Relaxed structures from a DFT study of these cases:
- an S vacancy with added 2 F near the interface of amorphous SiO2 on monolayer MoS2
- an S vacancy near the interface of amorphous SiO2 on monolayer MoS2

They can include metastable forms and reference structures, such as a clean host or a free molecule. Learned potentials proposed many of the starting structures, and made any amorphous part.

A periodic cell (FH8Mo16O86S32Si41, net moment 1 μB), relaxed in HSE06+D3(BJ):
184
Lattice="12.6898 0 0 0 10.9897 0 0 0 22.2049" pbc="T T T"
S 3.983 0.138 1.55
S 7.151 0.136 1.54
S 10.33 0.131 1.536
S 5.572 2.881 1.549
S 8.748 2.877 1.543
S 11.92 2.884 1.55
S 7.156 5.617 1.548
S 10.339 5.625 1.548
S 5.57 8.376 1.546
S 8.75 8.38 1.537
S 11.909 8.373 1.548
S 0.816 0.138 1.553
S 2.399 2.889 1.555
S 0.817 5.633 1.557
S 3.985 5.626 1.555
S 2.413 8.38 1.583
Mo 0.815 1.967 3.091
Mo 3.988 1.967 3.086
Mo 7.161 1.964 3.083
Mo 10.331 1.959 3.081
Mo 2.411 4.712 3.101
Mo 5.575 4.71 3.088
Mo 8.749 4.707 3.08
Mo 11.909 4.716 3.094
Mo 0.806 7.471 3.096
Mo 3.996 7.454 3.094
Mo 7.168 7.457 3.069
Mo 10.326 7.46 3.082
Mo 2.404 10.22 3.097
Mo 5.571 10.212 3.084
Mo 8.738 10.203 3.071
Mo 11.912 10.207 3.079
S 0.805 0.135 4.629
S 3.991 0.146 4.624
S 7.16 0.133 4.618
S 10.313 0.119 4.599
S 2.404 2.869 4.632
S 5.578 2.877 4.625
S 8.749 2.876 4.622
S 11.914 2.876 4.61
S 0.802 5.648 4.582
S 4.005 5.628 4.635
S 7.167 5.63 4.616
S 10.313 5.631 4.621
S 2.406 8.385 4.63
S 5.593 8.369 4.605
S 8.738 8.375 4.612
S 11.901 8.388 4.623
F 0.603 6.167 6.484
H 4.715 8.708 6.923
O 11.117 1.383 7.103
H 11.899 6.603 7.266
O 4.574 9.569 7.317
H 10.838 0.542 7.468
O 10.963 3.949 7.689
H 10.21 8.227 7.716
O 9.655 9.028 7.718
O 11.07 6.624 7.793
O 0.63 2.703 7.91
Si 11.689 2.558 8.046
O 7.167 9.795 7.976
Si 5.633 10.067 8.428
Si 10.84 5.262 8.64
O 5.292 0.633 8.68
Si 8.393 9.029 8.718
O 3.096 2.108 8.858
Si 1.542 2.304 9.199
O 9.339 5.305 9.239
O 7.972 7.535 9.166
Si 4.556 1.797 9.504
O 5.501 3.093 9.453
O 6.63 5.353 9.509
O 11.395 2.202 9.617
O 0.921 0.882 9.748
O 11.982 5.098 9.775
Si 8.038 6.076 9.818
O 5.484 9.255 9.809
O 8.726 9.829 10.078
Si 5.54 4.463 10.297
O 4.064 5.093 10.27
Si 12.144 1.029 10.446
O 1.303 3.43 10.356
O 1.654 6.016 10.446
O 11.186 10.717 10.407
Si 0.577 4.838 10.7
O 3.697 7.597 10.72
Si 4.531 8.906 11.042
Si 9.683 10.672 11.025
O 9.108 1.204 11.132
O 4.402 1.488 11.083
Si 3.137 6.145 11.052
O 3.461 10.088 11.297
O 8.123 6.017 11.435
O 5.862 4.311 11.885
O 12.444 1.416 11.99
O 10.564 5.944 12.015
Si 3.744 0.456 12.127
O 9.169 3.619 12.209
O 0.185 4.953 12.287
O 5.49 8.734 12.339
O 7.002 2.112 12.443
Si 8.621 2.106 12.384
Si 9.16 5.24 12.386
O 0.752 10.024 12.519
O 9.7 10.04 12.522
O 2.366 1.092 12.663
O 3.119 5.907 12.663
O 12.525 7.568 12.767
Si 0.841 0.618 12.879
Si 11.893 6.09 12.912
Si 6.074 3.265 13.086
O 4.77 0.047 13.314
Si 0.698 8.725 13.471
Si 5.787 9.792 13.532
O 7.302 10.31 13.541
O 9.092 1.285 13.719
O 4.683 2.741 13.736
O 2.206 8.163 13.706
Si 8.859 10.657 13.774
O 8.892 5.544 13.938
Si 2.777 6.682 14.038
O 0.441 0.837 14.418
O 6.883 3.887 14.353
O 11.426 5.943 14.46
O 1.614 5.948 14.919
O 4.143 6.787 14.911
O 5.525 9.057 14.932
O 0.073 9.242 14.887
Si 9.928 5.998 15.084
Si 4.094 2.81 15.246
O 9.374 10.033 15.153
O 2.842 3.791 15.254
O 9.353 7.433 15.541
Si 0.294 10.699 15.565
O 3.615 1.364 15.767
Si 4.821 7.924 15.83
Si 6.789 3.647 15.951
Si 1.82 4.767 16.009
O 5.22 3.397 16.261
O 9.947 4.973 16.329
Si 9.258 8.868 16.258
O 7.623 2.324 16.404
O 1.661 10.678 16.414
O 11.79 0.183 16.498
O 0.53 3.887 16.486
O 3.675 8.643 16.715
O 7.395 4.877 16.82
O 5.94 7.36 16.875
Si 2.696 0.793 16.963
O 7.864 9.101 17.076
O 10.522 8.9 17.244
O 2.45 5.394 17.37
Si 8.872 4.868 17.532
O 9.63 1.078 17.572
O 1.901 1.988 17.696
Si 8.386 2.058 17.819
Si 11.182 0.792 17.852
Si 0.633 2.992 17.859
Si 6.682 8.367 17.928
O 3.638 0.021 18.017
Si 3.861 9.411 18.127
O 11.993 2.152 18.206
O 8.979 3.478 18.344
O 9.18 6.084 18.518
O 5.453 9.276 18.523
H 6.793 0.764 18.749
O 12.672 8.475 18.717
Si 11.158 9.054 18.717
O 7.374 1.499 18.946
Si 2.11 5.208 18.957
O 11.268 10.654 19.023
O 0.997 4.017 19.058
O 2.732 8.811 19.11
O 7.423 7.775 19.234
H 3.986 4.127 19.508
O 1.513 6.553 19.585
Si 1.317 8.153 19.592
Si 8.891 7.199 19.65
O 10.114 8.273 19.693
O 3.452 4.868 19.792
O 8.82 6.58 21.132
O 0.965 8.722 21.055
H 8.03 6.11 21.404
H 1.64 8.666 21.738

A periodic cell (FH8Mo16O86S32Si41, charge -1), relaxed in HSE06+D3(BJ):
184
Lattice="12.6898 0 0 0 10.9897 0 0 0 22.2049" pbc="T T T"
S 1.843 0.068 1.52
S 5.006 0.068 1.524
S 8.176 0.07 1.518
S 11.354 0.064 1.505
S 0.257 2.817 1.507
S 3.425 2.82 1.52
S 6.595 2.818 1.524
S 9.768 2.813 1.511
S 1.846 5.568 1.518
S 5.009 5.565 1.531
S 8.174 5.556 1.531
S 11.359 5.56 1.513
S 0.249 8.303 1.531
S 3.44 8.307 1.541
S 6.592 8.311 1.529
S 9.769 8.317 1.518
Mo 11.356 1.899 3.042
Mo 9.777 4.642 3.05
Mo 0.254 4.652 3.046
Mo 0.251 10.144 3.049
Mo 9.767 10.14 3.047
Mo 1.839 1.9 3.052
Mo 5.009 1.902 3.057
Mo 8.186 1.901 3.055
Mo 3.423 4.647 3.062
Mo 6.593 4.644 3.066
Mo 1.843 7.393 3.063
Mo 5.011 7.391 3.073
Mo 8.192 7.395 3.054
Mo 11.35 7.39 3.052
Mo 3.424 10.143 3.065
Mo 6.595 10.148 3.061
S 1.827 0.071 4.598
S 5.007 0.08 4.595
S 8.188 0.071 4.594
S 11.348 0.065 4.566
S 0.251 2.823 4.569
S 3.419 2.813 4.597
S 6.599 2.811 4.599
S 9.78 2.811 4.59
S 1.831 5.561 4.598
S 5.007 5.556 4.607
S 8.194 5.56 4.593
S 11.356 5.559 4.587
S 0.245 8.312 4.591
S 3.419 8.312 4.607
S 6.611 8.308 4.587
S 9.772 8.311 4.591
H 5.764 8.743 6.783
O 11.837 1.518 7.069
H 12.059 0.548 7.193
O 5.437 9.458 7.333
F 12.364 10.112 7.375
H 11.445 9.527 7.579
O 11.764 4.028 7.702
O 11.894 6.644 7.718
H 11.33 7.461 7.751
O 10.477 8.819 7.768
O 1.42 2.75 7.907
Si 12.463 2.618 8.023
O 7.996 9.812 7.996
Si 6.462 10.068 8.421
O 6.049 0.634 8.607
Si 11.631 5.362 8.615
Si 9.233 9.008 8.713
O 3.887 2.156 8.853
Si 2.329 2.356 9.191
O 8.671 7.565 9.226
O 10.135 5.355 9.273
Si 5.34 1.783 9.472
O 6.309 3.065 9.471
O 7.422 5.332 9.519
O 12.205 2.254 9.613
O 1.734 0.937 9.767
O 0.088 5.197 9.767
Si 8.814 6.098 9.83
O 6.293 9.359 9.859
O 9.558 9.824 10.081
O 2.1 3.497 10.34
Si 6.335 4.443 10.299
O 4.847 5.052 10.282
Si 0.252 1.077 10.434
O 2.469 6.073 10.449
O 12.006 10.756 10.452
Si 1.368 4.905 10.673
O 4.591 7.566 10.696
O 5.19 1.424 11.045
Si 3.957 6.148 11.045
Si 10.493 10.681 11.022
O 9.895 1.208 11.142
Si 5.351 8.909 11.056
O 4.225 10.03 11.357
O 8.883 6.019 11.457
O 6.65 4.305 11.893
O 0.56 1.469 11.988
O 11.338 5.963 12.021
Si 4.528 0.432 12.119
O 9.956 3.627 12.221
O 0.984 5.008 12.27
Si 9.417 2.112 12.388
Si 9.938 5.25 12.384
O 6.298 8.733 12.366
O 7.795 2.11 12.463
O 1.531 10.058 12.523
O 10.5 10.054 12.531
O 3.17 1.101 12.665
O 3.925 5.936 12.665
O 0.597 7.61 12.774
Si 1.633 0.654 12.868
Si 12.675 6.12 12.899
Si 6.868 3.267 13.093
O 5.569 0.06 13.311
Si 1.476 8.757 13.466
Si 6.587 9.809 13.539
O 8.1 10.328 13.559
O 9.891 1.299 13.73
O 5.475 2.753 13.749
O 2.98 8.182 13.704
Si 9.661 10.671 13.775
O 9.681 5.55 13.945
Si 3.567 6.708 14.033
O 1.247 0.872 14.416
O 7.674 3.897 14.362
O 12.222 5.96 14.455
O 2.414 5.968 14.924
O 4.929 6.823 14.917
O 0.865 9.276 14.891
O 6.321 9.091 14.952
Si 10.724 6.008 15.076
O 10.167 10.046 15.162
Si 4.89 2.824 15.256
O 3.648 3.818 15.281
O 10.148 7.441 15.544
Si 1.084 10.736 15.559
O 4.399 1.382 15.776
Si 5.612 7.953 15.838
Si 7.586 3.659 15.957
Si 2.618 4.796 16.021
O 6.02 3.399 16.275
O 10.747 4.983 16.326
Si 10.058 8.877 16.258
O 8.426 2.342 16.419
O 2.436 10.712 16.436
O 12.57 0.223 16.483
O 1.329 3.91 16.494
O 4.468 8.67 16.727
O 8.191 4.895 16.82
O 6.728 7.381 16.885
Si 3.484 0.818 16.976
O 8.671 9.104 17.093
O 11.334 8.912 17.233
O 3.229 5.431 17.387
Si 9.67 4.893 17.526
O 10.422 1.099 17.601
O 2.702 2.018 17.715
Si 9.183 2.087 17.837
Si 11.979 0.814 17.85
Si 1.428 3.018 17.868
Si 7.477 8.381 17.94
O 4.433 0.046 18.026
Si 4.656 9.437 18.14
O 0.101 2.172 18.21
O 9.779 3.51 18.351
O 9.977 6.125 18.492
O 6.249 9.299 18.53
O 0.775 8.474 18.747
Si 11.959 9.067 18.707
H 7.598 0.794 18.785
O 8.167 1.541 18.966
Si 2.895 5.234 18.976
O 12.081 10.667 19.011
O 1.78 4.043 19.069
O 3.518 8.844 19.114
O 8.211 7.787 19.251
H 4.726 4.095 19.578
O 2.301 6.576 19.612
Si 9.687 7.215 19.649
Si 2.125 8.179 19.625
O 10.904 8.301 19.683
O 4.237 4.886 19.804
O 9.666 6.569 21.113
O 1.927 8.785 21.098
H 8.889 6.135 21.469
H 1.192 8.505 21.652

A periodic cell (FH8Mo16O86S32Si41, charge -1), relaxed in HSE06+D3(BJ):
184
Lattice="12.6898 0 0 0 10.9897 0 0 0 22.2049" pbc="T T T"
S 2.252 2.733 1.589
S 5.431 2.727 1.588
S 8.604 2.721 1.587
S 11.775 2.727 1.586
S 0.672 5.474 1.596
S 3.84 5.468 1.595
S 7.019 5.468 1.588
S 10.195 5.47 1.593
S 2.264 8.216 1.624
S 5.429 8.219 1.592
S 8.607 8.229 1.593
S 11.771 8.214 1.594
S 0.668 10.971 1.592
S 3.838 10.971 1.587
S 7.012 10.968 1.59
S 10.187 10.962 1.586
Mo 0.672 1.812 3.127
Mo 3.841 1.815 3.12
Mo 7.017 1.81 3.126
Mo 10.189 1.806 3.123
Mo 2.257 4.556 3.136
Mo 5.429 4.555 3.127
Mo 8.608 4.551 3.124
Mo 11.775 4.558 3.128
Mo 0.665 7.3 3.136
Mo 3.849 7.294 3.134
Mo 7.025 7.303 3.119
Mo 10.185 7.303 3.129
Mo 8.598 10.05 3.127
Mo 2.255 10.062 3.133
Mo 5.425 10.058 3.126
Mo 11.774 10.05 3.125
S 11.774 2.728 4.648
S 5.441 8.212 4.647
S 2.257 2.722 4.669
S 5.428 2.724 4.664
S 8.607 2.721 4.665
S 0.666 5.468 4.676
S 3.846 5.465 4.673
S 7.022 5.47 4.66
S 10.184 5.468 4.662
S 2.258 8.222 4.669
S 8.598 8.217 4.664
S 11.769 8.222 4.667
S 0.665 10.974 4.67
S 3.838 10.987 4.657
S 7.011 10.97 4.665
S 10.182 10.961 4.651
H 4.837 8.886 6.859
O 10.67 1.437 7.22
O 4.72 9.745 7.267
H 11.947 6.757 7.396
H 10.729 0.509 7.453
O 0.438 2.49 7.717
O 10.923 3.975 7.672
O 11.057 6.636 7.731
H 10.251 8.226 7.681
O 9.735 9.05 7.701
Si 11.555 2.522 8.039
O 7.281 9.854 8.017
F 2.255 3.921 8.149
Si 5.746 10.134 8.451
Si 10.838 5.274 8.621
Si 8.503 9.08 8.742
O 5.501 0.681 8.822
O 3.152 1.855 8.875
Si 1.645 2.569 8.905
O 9.345 5.351 9.225
O 8.045 7.599 9.193
O 5.459 3.188 9.397
Si 4.599 1.825 9.519
O 6.649 5.425 9.489
O 0.986 1.073 9.632
O 11.366 2.311 9.65
O 11.993 5.225 9.735
O 5.503 9.193 9.739
Si 8.058 6.129 9.818
O 8.894 9.862 10.091
O 1.224 3.458 10.295
Si 5.54 4.535 10.258
O 4.104 5.238 10.267
Si 12.285 1.187 10.39
O 1.655 6.082 10.44
O 11.324 10.841 10.406
Si 0.591 4.876 10.647
O 3.626 7.718 10.785
Si 3.129 6.229 11.05
Si 4.564 8.974 11.011
Si 9.835 10.758 11.014
O 9.162 1.25 11.132
O 4.53 1.625 11.14
O 3.576 10.222 11.249
O 8.138 6.046 11.436
O 5.879 4.353 11.845
O 12.552 1.514 11.97
O 10.582 6.048 11.998
Si 3.846 0.562 12.126
O 9.24 3.678 12.204
O 0.19 5.013 12.245
O 5.549 8.795 12.294
O 7.069 2.179 12.441
Si 8.687 2.164 12.371
Si 9.204 5.297 12.373
O 0.844 10.099 12.502
O 9.839 10.125 12.522
O 2.467 1.155 12.701
O 3.126 5.953 12.662
O 12.582 7.643 12.737
Si 0.928 0.701 12.846
Si 11.934 6.168 12.867
Si 6.111 3.323 13.048
O 4.862 0.102 13.316
Si 0.755 8.8 13.442
Si 5.873 9.84 13.487
O 7.398 10.336 13.481
O 9.149 1.348 13.715
O 4.737 2.793 13.736
O 2.253 8.224 13.714
Si 8.946 10.716 13.742
O 8.944 5.593 13.932
Si 2.816 6.739 14.031
O 6.91 3.979 14.314
O 0.506 0.906 14.392
O 11.481 6.026 14.426
O 1.666 6.011 14.937
O 4.194 6.842 14.892
O 5.629 9.088 14.888
O 0.117 9.312 14.859
Si 9.989 6.064 15.057
O 9.424 10.097 15.142
Si 4.155 2.868 15.243
O 2.903 3.849 15.268
O 9.398 7.493 15.521
Si 0.347 10.769 15.529
O 3.677 1.426 15.779
Si 4.89 7.984 15.79
Si 6.848 3.723 15.905
Si 1.876 4.825 16.014
Si 9.308 8.928 16.235
O 7.697 2.402 16.347
O 5.288 3.456 16.252
O 10.023 5.046 16.312
O 1.706 10.742 16.399
O 11.843 0.247 16.471
O 0.584 3.945 16.487
O 3.749 8.728 16.665
O 7.462 4.947 16.781
O 5.989 7.415 16.857
Si 2.741 0.849 16.955
O 7.917 9.158 17.064
O 10.573 8.953 17.224
O 2.498 5.446 17.383
O 9.678 1.134 17.548
Si 8.934 4.932 17.498
O 1.948 2.041 17.698
Si 11.231 0.846 17.824
Si 8.439 2.124 17.768
Si 0.68 3.045 17.854
Si 6.732 8.42 17.908
O 3.675 0.071 18.017
Si 3.912 9.462 18.096
O 12.037 2.206 18.193
O 9.035 3.539 18.307
O 9.233 6.141 18.498
O 5.502 9.329 18.505
H 6.826 0.837 18.674
O 0.031 8.527 18.699
Si 11.207 9.107 18.695
O 7.405 1.571 18.88
Si 2.149 5.257 18.967
O 11.316 10.708 18.996
O 1.036 4.065 19.061
O 2.782 8.834 19.062
O 7.469 7.826 19.217
H 4.011 4.164 19.538
O 1.547 6.601 19.595
Si 8.939 7.251 19.632
Si 1.365 8.203 19.576
O 10.16 8.328 19.672
O 3.486 4.915 19.809
O 1.02 8.798 21.029
O 8.87 6.626 21.11
H 8.08 6.162 21.391
H 1.627 8.637 21.759

A periodic cell (FH8Mo16O86S32Si41, charge -2, net moment 1 μB), relaxed in HSE06+D3(BJ):
184
Lattice="12.6898 0 0 0 10.9897 0 0 0 22.2049" pbc="T T T"
S 0.691 5.839 1.321
S 3.97 5.825 1.314
S 0.722 0.32 1.369
S 3.933 0.321 1.379
S 7.096 0.304 1.407
S 10.258 0.3 1.404
S 5.497 3.008 1.406
S 8.681 3.033 1.419
S 11.856 3.02 1.397
S 2.331 3.065 1.388
S 7.094 5.766 1.412
S 10.274 5.777 1.417
S 8.687 8.549 1.395
S 2.339 8.559 1.4
S 5.527 8.561 1.369
S 11.825 8.552 1.388
Mo 2.325 4.976 2.782
Mo 0.761 2.113 2.911
Mo 3.9 2.113 2.924
Mo 5.49 4.857 2.921
Mo 8.688 4.866 2.947
Mo 11.867 4.867 2.927
Mo 0.729 7.635 2.905
Mo 3.945 7.633 2.891
Mo 7.094 7.625 2.913
Mo 10.263 7.622 2.935
Mo 2.325 10.405 2.909
Mo 5.502 10.371 2.93
Mo 8.674 10.365 2.939
Mo 11.854 10.374 2.929
Mo 7.087 2.123 2.956
Mo 10.274 2.122 2.952
F 2.336 2.752 4.218
S 0.787 5.775 4.428
S 3.877 5.776 4.413
S 5.509 8.526 4.449
S 2.34 8.552 4.43
S 0.756 0.313 4.462
S 3.9 0.303 4.457
S 7.082 0.284 4.485
S 10.263 0.279 4.469
S 5.463 3.04 4.471
S 8.685 3.038 4.492
S 11.898 3.043 4.453
S 7.078 5.789 4.46
S 10.282 5.784 4.477
S 8.667 8.527 4.466
S 11.856 8.538 4.471
O 10.837 1.746 6.988
O 4.945 10.008 7.002
H 3.965 10.159 7.026
H 10.714 0.829 7.238
S 1.898 10.422 7.192
O 9.467 8.751 7.522
H 10.175 8.094 7.626
O 0.691 2.269 7.697
O 11.438 4.168 7.692
Si 11.81 2.601 7.978
O 11.331 6.793 8.012
H 12.215 7.16 8.064
O 7.206 9.751 8.271
Si 1.697 1.115 8.359
Si 5.639 10.08 8.445
O 3.153 1.829 8.687
Si 11.1 5.345 8.753
Si 8.489 8.931 8.793
O 5.467 0.561 9.107
O 9.537 5.327 9.2
O 5.289 3.166 9.448
O 8.027 7.487 9.383
O 5 8.967 9.445
O 11.426 2.297 9.507
O 6.897 5.095 9.511
Si 4.494 1.767 9.563
O 1.035 0.75 9.795
Si 8.204 5.972 9.862
O 12.088 5.259 10.008
O 9.207 9.739 9.974
Si 5.65 4.461 10.322
O 4.45 5.518 10.355
O 11.433 0.094 10.499
Si 12.479 1.513 10.539
O 1.884 5.414 10.517
O 0.714 3.042 10.707
Si 0.555 4.58 10.93
O 3.214 7.669 10.913
Si 4.28 8.865 10.869
Si 9.977 10.738 10.969
O 9.051 1.106 11.122
O 4.268 1.647 11.171
Si 3.18 6.081 11.152
O 3.439 10.197 11.187
O 8.223 5.863 11.483
O 5.886 4.193 11.919
O 5.438 8.694 12.019
Si 3.759 0.47 12.137
O 12.527 1.416 12.207
O 10.61 5.806 12.164
O 9.189 3.48 12.306
Si 8.605 1.969 12.397
O 6.985 1.997 12.49
O 0.283 4.987 12.513
Si 9.207 5.093 12.481
O 9.915 10.009 12.453
O 0.817 9.972 12.666
O 3.189 5.818 12.767
O 2.447 0.994 12.886
O 12.481 7.566 12.892
Si 0.895 0.571 13.016
Si 6.066 3.152 13.126
Si 11.917 6.066 13.059
O 4.888 10.943 13.199
Si 5.856 9.645 13.265
O 7.407 10.063 13.252
Si 0.717 8.675 13.589
Si 8.927 10.489 13.632
O 9.057 1.125 13.723
O 4.681 2.64 13.813
O 2.203 8.053 13.818
O 8.9 5.419 14.027
Si 2.789 6.58 14.128
O 6.879 3.77 14.404
O 0.531 0.769 14.579
O 11.418 5.953 14.609
O 5.647 8.829 14.642
O 1.641 5.856 15.042
O 4.144 6.689 15.017
O 0.117 9.168 15.03
O 9.353 9.845 15.043
Si 9.907 5.903 15.181
Si 4.092 2.694 15.322
O 2.853 3.693 15.371
O 9.255 7.29 15.686
Si 4.916 7.906 15.726
Si 0.314 10.631 15.69
O 3.588 1.26 15.864
Si 6.788 3.533 15.999
Si 1.844 4.677 16.127
Si 9.221 8.799 16.243
O 5.231 3.27 16.326
O 9.949 4.843 16.403
O 11.753 0.134 16.549
O 7.633 2.219 16.472
O 3.856 8.816 16.547
O 0.538 3.818 16.606
O 1.616 10.615 16.643
O 6.001 7.364 16.817
O 7.391 4.767 16.873
Si 2.692 0.736 17.099
O 7.856 9.137 17.073
O 10.491 8.871 17.225
O 2.463 5.295 17.505
Si 8.861 4.749 17.591
O 9.629 0.975 17.718
O 1.923 1.95 17.828
Si 11.194 0.708 17.93
Si 8.369 1.945 17.887
Si 6.703 8.35 17.912
Si 0.637 2.925 17.976
Si 3.909 9.361 18.07
O 3.638 10.951 18.15
O 12.003 2.063 18.31
O 8.961 3.369 18.419
O 9.187 5.954 18.585
O 12.674 8.348 18.588
O 5.452 9.164 18.57
Si 11.174 8.956 18.676
O 7.274 1.322 18.897
O 2.754 8.587 18.895
Si 2.083 5.139 19.081
O 11.314 10.537 19.067
O 0.958 3.957 19.184
O 7.469 7.728 19.189
Si 1.321 8.091 19.484
Si 8.905 7.127 19.648
O 1.447 6.492 19.68
O 10.16 8.162 19.669
H 7.544 0.991 19.752
O 3.437 4.763 19.877
H 3.486 4.959 20.814
O 0.999 8.866 20.855
O 8.79 6.574 21.148
H 7.964 6.199 21.463
H 1.627 8.818 21.586

A periodic cell (FH8Mo16O86S32Si41, charge -3, net moment 2 μB), relaxed in HSE06+D3(BJ):
184
Lattice="12.6898 0 0 0 10.9897 0 0 0 22.2049" pbc="T T T"
S 0.777 0.247 1.241
S 11.827 3.067 1.25
S 3.969 0.316 1.313
S 7.127 0.294 1.316
S 10.293 0.288 1.3
S 2.363 3.048 1.312
S 5.532 3.01 1.322
S 8.7 3.043 1.312
S 0.738 5.822 1.265
S 3.986 5.795 1.262
S 7.118 5.772 1.336
S 10.303 5.786 1.334
S 2.38 8.538 1.337
S 5.554 8.547 1.298
S 8.718 8.541 1.314
S 11.863 8.519 1.304
Mo 0.712 2.097 2.709
Mo 2.346 4.938 2.742
Mo 10.296 2.131 2.831
Mo 11.883 4.874 2.844
Mo 0.765 7.617 2.838
Mo 3.98 7.613 2.825
Mo 7.128 7.625 2.84
Mo 2.375 10.386 2.841
Mo 8.711 10.362 2.845
Mo 11.894 10.354 2.816
Mo 3.965 2.117 2.866
Mo 7.131 2.12 2.859
Mo 5.536 4.848 2.851
Mo 8.717 4.868 2.858
Mo 10.293 7.619 2.856
Mo 5.54 10.364 2.851
F 2.65 2.903 4.229
S 0.785 0.348 4.333
S 11.933 3.03 4.338
S 3.917 5.76 4.349
S 3.943 0.294 4.383
S 7.129 0.284 4.392
S 10.314 0.286 4.353
S 5.544 3.032 4.396
S 8.729 3.033 4.391
S 0.8 5.759 4.366
S 7.121 5.787 4.384
S 10.304 5.784 4.395
S 2.378 8.535 4.361
S 5.543 8.523 4.377
S 8.704 8.536 4.384
S 11.889 8.543 4.386
H 10.918 0.811 6.982
O 10.815 1.763 7.002
O 4.953 10.031 7.02
H 3.971 10.184 7.021
S 1.908 10.407 7.26
O 9.422 8.743 7.538
H 10.131 8.085 7.622
O 11.425 4.156 7.736
O 0.672 2.243 7.75
H 12.191 7.093 7.869
Si 11.793 2.584 8.003
O 11.293 6.787 8.01
O 7.186 9.768 8.343
Si 1.686 1.09 8.406
Si 5.615 10.095 8.471
O 3.125 1.844 8.753
Si 11.097 5.349 8.772
Si 8.47 8.93 8.821
O 5.441 0.567 9.158
O 9.542 5.34 9.251
O 7.998 7.486 9.413
O 11.409 2.293 9.541
O 5.264 3.174 9.507
O 4.961 8.977 9.463
Si 4.468 1.773 9.611
O 6.903 5.075 9.553
O 1.027 0.754 9.859
Si 8.197 5.976 9.891
O 12.101 5.291 10.021
O 9.214 9.711 10.008
Si 5.65 4.465 10.371
O 4.475 5.55 10.419
O 1.907 5.395 10.536
O 11.424 0.095 10.553
Si 12.463 1.52 10.573
O 0.69 3.055 10.748
Si 0.555 4.596 10.944
Si 4.254 8.874 10.889
O 3.189 7.677 10.954
Si 9.965 10.726 10.997
O 9.024 1.086 11.149
O 4.258 1.649 11.226
Si 3.179 6.088 11.189
O 3.413 10.2 11.231
O 8.209 5.876 11.515
O 5.886 4.192 11.972
O 5.421 8.701 12.034
Si 3.739 0.47 12.18
O 12.507 1.433 12.249
O 10.602 5.776 12.181
O 9.155 3.471 12.322
Si 8.581 1.956 12.417
O 6.961 1.977 12.519
O 0.295 5.026 12.527
Si 9.188 5.083 12.498
O 9.899 10 12.487
O 0.794 9.983 12.705
O 3.17 5.825 12.806
O 2.429 0.997 12.934
O 12.433 7.588 12.923
Si 0.874 0.582 13.051
Si 11.901 6.073 13.073
Si 6.054 3.136 13.166
O 4.864 10.933 13.247
Si 5.84 9.639 13.286
O 7.389 10.067 13.273
Si 0.681 8.685 13.623
O 9.04 1.122 13.749
Si 8.909 10.485 13.659
O 4.665 2.639 13.855
O 2.16 8.048 13.856
O 8.883 5.415 14.043
Si 2.76 6.582 14.166
O 6.88 3.729 14.449
O 0.51 0.779 14.616
O 11.406 5.946 14.623
O 5.651 8.804 14.655
O 1.622 5.852 15.089
O 4.116 6.695 15.054
O 0.083 9.181 15.065
O 9.325 9.842 15.073
Si 9.895 5.895 15.194
Si 4.074 2.69 15.364
O 2.84 3.695 15.416
O 9.252 7.285 15.701
Si 0.282 10.644 15.726
Si 4.906 7.908 15.751
O 3.564 1.258 15.902
Si 6.777 3.51 16.046
Si 1.833 4.678 16.178
Si 9.206 8.79 16.271
O 5.217 3.258 16.366
O 9.933 4.818 16.4
O 7.614 2.204 16.549
O 11.72 0.155 16.578
O 3.858 8.845 16.554
O 0.526 3.818 16.654
O 1.583 10.622 16.683
O 7.378 4.76 16.896
O 5.978 7.357 16.85
Si 2.668 0.735 17.139
O 7.839 9.118 17.1
O 10.475 8.877 17.248
Si 8.856 4.76 17.601
O 2.454 5.292 17.553
O 9.614 0.988 17.79
O 1.912 1.953 17.871
Si 6.685 8.34 17.948
Si 11.18 0.711 17.977
Si 8.361 1.966 17.969
Si 0.626 2.927 18.029
Si 3.894 9.358 18.09
O 3.615 10.947 18.184
O 11.994 2.062 18.355
O 8.964 3.399 18.46
O 9.192 6.007 18.529
O 12.655 8.331 18.594
O 5.435 9.162 18.594
Si 11.16 8.949 18.702
O 2.736 8.56 18.879
O 7.275 1.371 19
Si 2.073 5.142 19.135
O 11.314 10.527 19.094
O 0.948 3.958 19.232
O 7.446 7.721 19.226
Si 1.303 8.091 19.498
O 1.423 6.495 19.712
Si 8.892 7.115 19.66
O 10.137 8.165 19.689
H 7.502 1.219 19.917
O 3.43 4.775 19.922
O 0.991 8.911 20.836
H 3.479 4.921 20.87
O 8.801 6.46 21.105
H 7.972 6.218 21.531
H 1.586 8.852 21.597
